Relaxed structures: Fm-3m LiF(100) on Fd-3m CoAl2O4(110)

6 cells of LiF(100) on 1 of CoAl2O4(110), with [011] along [1-10]; the film is strained by +1.7% and −4.1% in the plane and +0.9% along its normal. The learned potential PET-MAD placed the film on the substrate, for up to three pairs of terminations. DFT then relaxed up to 6 Å on each side of the interface, with the rest of the substrate held and the rest of the film rigid, and the same atoms of each slab alone.

The interface (28 Al, 14 Co, 54 F, 54 Li and 56 O atoms), relaxed in r2SCAN+rVV10:
206
Lattice="5.7049 0 0 0 8.0679 0 0 0 51.84" pbc="T T F"
O 2.859 3.457 6.761
O 2.854 6.868 7.24
Al 2.854 5.051 7.287
Co 2.853 2.072 8.064
O 1.371 0.87 8.511
O 4.334 0.868 8.513
O 1.527 5.236 8.515
O 4.176 5.238 8.518
Co 5.703 4.154 8.648
Al 1.568 7.185 8.583
Al 4.139 7.184 8.586
O 0.001 7.143 9.572
Al 0 1.057 9.712
O 2.852 6.906 9.863
O 0 2.91 10.018
O 2.853 3.168 10.016
Al 2.852 5.024 9.98
O 1.244 1.122 11.297
O 4.46 1.121 11.296
Al 1.44 2.994 11.29
Al 4.265 2.995 11.29
O 1.56 4.929 11.324
O 4.144 4.93 11.325
Co 0 6.098 11.285
Co 2.852 0.091 11.364
O 0 2.91 12.559
O 2.852 3.141 12.559
Al 0 1.008 12.722
Al 2.852 5.042 12.722
O 2.852 6.944 12.886
O 0 7.175 12.886
O 1.263 0.893 14.148
O 4.442 0.893 14.148
Co 2.852 2.017 14.148
Co 0 4.034 14.148
O 1.59 5.158 14.148
O 4.115 5.158 14.148
Al 1.426 7.059 14.148
Al 4.279 7.059 14.148
O 2.852 6.944 15.411
O 0 7.175 15.411
Al 0 1.008 15.575
Al 2.852 5.042 15.575
O 0 2.91 15.738
O 2.852 3.141 15.738
Co 2.852 0 17.001
O 1.263 1.124 17.001
O 4.442 1.124 17.001
Al 1.426 3.025 17.001
Al 4.279 3.025 17.001
O 1.59 4.927 17.001
O 4.115 4.927 17.001
Co 0 6.051 17.001
O 0 2.91 18.264
O 2.852 3.141 18.264
Al 0 1.008 18.427
Al 2.852 5.042 18.427
O 2.852 6.944 18.59
O 0 7.175 18.59
O 1.263 0.893 19.853
O 4.442 0.893 19.853
Co 2.852 2.017 19.853
Co 0 4.034 19.853
O 1.59 5.158 19.853
O 4.115 5.158 19.853
Al 1.426 7.059 19.853
Al 4.279 7.059 19.853
O 2.852 6.944 21.116
O 0 7.175 21.116
Al 0 1.008 21.279
Al 2.852 5.042 21.279
O 0 2.91 21.443
O 2.852 3.141 21.443
Co 2.852 0.085 22.636
O 1.241 1.131 22.71
O 4.463 1.131 22.707
Al 1.432 3.009 22.707
Al 4.272 3.008 22.707
O 1.572 4.921 22.692
O 4.13 4.922 22.691
Co 5.704 6.075 22.727
O 0.001 2.926 23.989
O 2.852 3.155 23.973
Al 2.85 5.017 24.086
O 2.844 6.904 24.138
Al 5.704 1.056 24.266
O 0.003 7.134 24.415
Co 5.689 4.159 25.418
Al 1.564 7.168 25.413
Al 4.141 7.168 25.402
O 1.341 0.855 25.488
O 4.353 0.854 25.473
O 1.55 5.235 25.537
O 4.149 5.255 25.52
Co 2.848 2.06 25.717
O 2.858 6.953 26.746
Al 2.855 5.075 26.9
O 2.928 3.348 27.064
F 1.506 5.246 28.384
F 4.111 5.273 28.399
Li 3.136 6.893 28.685
Li 3.158 1.246 28.911
Li 3.197 3.588 28.904
Li 0.393 3.74 28.953
Li 0.318 6.669 28.978
F 4.619 7.939 29.013
Li 0.32 1.189 29.071
F 4.676 2.518 29.118
F 1.692 7.949 29.096
F 1.7 2.479 29.221
F 0.284 6.509 30.934
Li 4.598 2.516 31.029
F 0.299 3.936 30.984
F 3.159 3.904 30.999
F 3.146 6.539 31.003
Li 1.748 7.919 31.009
Li 4.564 7.909 30.99
F 0.295 1.16 31.11
F 3.177 1.178 31.077
Li 1.737 2.506 31.067
Li 1.749 5.221 31.099
Li 4.54 5.221 31.1
Li 0.299 1.171 33.038
Li 3.164 1.174 33.029
F 1.73 2.537 33.043
F 4.585 2.539 33.044
Li 0.301 3.867 33.043
Li 3.158 3.861 33.047
F 1.725 5.217 33.035
F 4.58 5.217 33.038
Li 0.299 6.569 33.044
Li 3.154 6.573 33.041
F 1.727 7.889 33.039
F 4.582 7.886 33.044
F 0.303 1.18 35.044
F 3.155 1.18 35.044
Li 1.729 2.525 35.044
Li 4.581 2.525 35.044
F 0.303 3.869 35.044
F 3.155 3.869 35.044
Li 1.729 5.214 35.044
Li 4.581 5.214 35.044
F 0.303 6.558 35.044
F 3.155 6.558 35.044
Li 1.729 7.903 35.044
Li 4.581 7.903 35.044
Li 0.303 1.18 37.045
Li 3.155 1.18 37.045
F 1.729 2.525 37.045
F 4.581 2.525 37.045
Li 0.303 3.869 37.045
Li 3.155 3.869 37.045
F 1.729 5.214 37.045
F 4.581 5.214 37.045
Li 0.303 6.558 37.045
Li 3.155 6.558 37.045
F 1.729 7.903 37.045
F 4.581 7.903 37.045
F 0.303 1.18 39.047
F 3.155 1.18 39.047
Li 1.729 2.525 39.047
Li 4.581 2.525 39.047
F 0.303 3.869 39.047
F 3.155 3.869 39.047
Li 1.729 5.214 39.047
Li 4.581 5.214 39.047
F 0.303 6.558 39.047
F 3.155 6.558 39.047
Li 1.729 7.903 39.047
Li 4.581 7.903 39.047
Li 0.303 1.18 41.049
Li 3.155 1.18 41.049
F 1.729 2.525 41.049
F 4.581 2.525 41.049
Li 0.303 3.869 41.049
Li 3.155 3.869 41.049
F 1.729 5.214 41.049
F 4.581 5.214 41.049
Li 0.303 6.558 41.049
Li 3.155 6.558 41.049
F 1.729 7.903 41.049
F 4.581 7.903 41.049
F 0.305 1.18 43.052
F 3.157 1.18 43.052
Li 1.732 2.526 43.06
Li 4.585 2.526 43.06
F 0.305 3.869 43.052
F 3.157 3.869 43.052
Li 1.732 5.215 43.06
Li 4.585 5.215 43.06
F 0.305 6.558 43.052
F 3.157 6.558 43.052
Li 1.732 7.904 43.06
Li 4.585 7.904 43.06
Li 0.304 1.177 45.007
Li 3.156 1.177 45.007
Li 0.304 3.866 45.007
Li 3.156 3.866 45.007
Li 0.304 6.556 45.007
Li 3.156 6.556 45.007
F 1.733 2.525 45.089
F 4.586 2.525 45.089
F 1.733 5.214 45.089
F 4.586 5.214 45.089
F 1.733 7.903 45.089
F 4.586 7.903 45.089

The strained slab of Fm-3m LiF(100) alone (54 F and 54 Li atoms), relaxed in r2SCAN+rVV10:
108
Lattice="5.7049 0 0 0 8.0679 0 0 0 30.24" pbc="T T F"
Li 0.304 1.176 7.146
Li 3.156 1.178 7.147
F 1.731 2.522 7.087
F 4.584 2.523 7.087
Li 0.305 3.866 7.147
Li 3.157 3.866 7.148
F 1.731 5.212 7.088
F 4.584 5.212 7.088
Li 0.305 6.556 7.147
Li 3.157 6.555 7.147
F 1.731 7.901 7.088
F 4.584 7.901 7.087
F 0.305 1.178 9.113
F 3.157 1.178 9.113
Li 1.729 2.523 9.102
Li 4.582 2.522 9.102
F 0.305 3.868 9.113
F 3.157 3.868 9.113
Li 1.73 5.212 9.102
Li 4.583 5.212 9.102
F 0.305 6.557 9.113
F 3.157 6.557 9.113
Li 1.73 7.901 9.1
Li 4.582 7.901 9.101
Li 0.303 1.179 11.115
Li 3.155 1.179 11.115
F 1.73 2.524 11.115
F 4.583 2.524 11.115
Li 0.303 3.868 11.116
Li 3.155 3.868 11.116
F 1.73 5.213 11.116
F 4.583 5.213 11.116
Li 0.303 6.558 11.115
Li 3.155 6.558 11.116
F 1.73 7.902 11.116
F 4.583 7.902 11.115
F 0.303 1.18 13.12
F 3.155 1.18 13.12
Li 1.729 2.525 13.12
Li 4.582 2.525 13.12
F 0.303 3.869 13.12
F 3.155 3.869 13.12
Li 1.729 5.214 13.12
Li 4.582 5.214 13.12
F 0.303 6.558 13.12
F 3.155 6.558 13.12
Li 1.729 7.903 13.12
Li 4.582 7.903 13.12
Li 0.303 1.18 15.121
Li 3.155 1.18 15.121
F 1.729 2.525 15.121
F 4.582 2.525 15.121
Li 0.303 3.869 15.121
Li 3.155 3.869 15.121
F 1.729 5.214 15.121
F 4.582 5.214 15.121
Li 0.303 6.558 15.121
Li 3.155 6.558 15.121
F 1.729 7.903 15.121
F 4.582 7.903 15.121
F 0.303 1.18 17.123
F 3.155 1.18 17.123
Li 1.729 2.525 17.123
Li 4.582 2.525 17.123
F 0.303 3.869 17.123
F 3.155 3.869 17.123
Li 1.729 5.214 17.123
Li 4.582 5.214 17.123
F 0.303 6.558 17.123
F 3.155 6.558 17.123
Li 1.729 7.903 17.123
Li 4.582 7.903 17.123
Li 0.303 1.18 19.125
Li 3.155 1.18 19.125
F 1.729 2.525 19.125
F 4.582 2.525 19.125
Li 0.303 3.869 19.125
Li 3.155 3.869 19.125
F 1.729 5.214 19.125
F 4.582 5.214 19.125
Li 0.303 6.558 19.125
Li 3.155 6.558 19.125
F 1.729 7.903 19.125
F 4.582 7.903 19.125
F 0.305 1.18 21.128
F 3.158 1.18 21.128
Li 1.732 2.526 21.136
Li 4.585 2.526 21.136
F 0.305 3.869 21.128
F 3.158 3.869 21.128
Li 1.732 5.215 21.136
Li 4.585 5.215 21.136
F 0.305 6.558 21.128
F 3.158 6.558 21.128
Li 1.732 7.904 21.136
Li 4.585 7.904 21.136
Li 0.304 1.177 23.083
Li 3.157 1.177 23.083
Li 0.304 3.866 23.083
Li 3.157 3.866 23.083
Li 0.304 6.556 23.083
Li 3.157 6.556 23.083
F 1.734 2.525 23.165
F 4.586 2.525 23.165
F 1.734 5.214 23.165
F 4.586 5.214 23.165
F 1.734 7.903 23.165
F 4.586 7.903 23.165
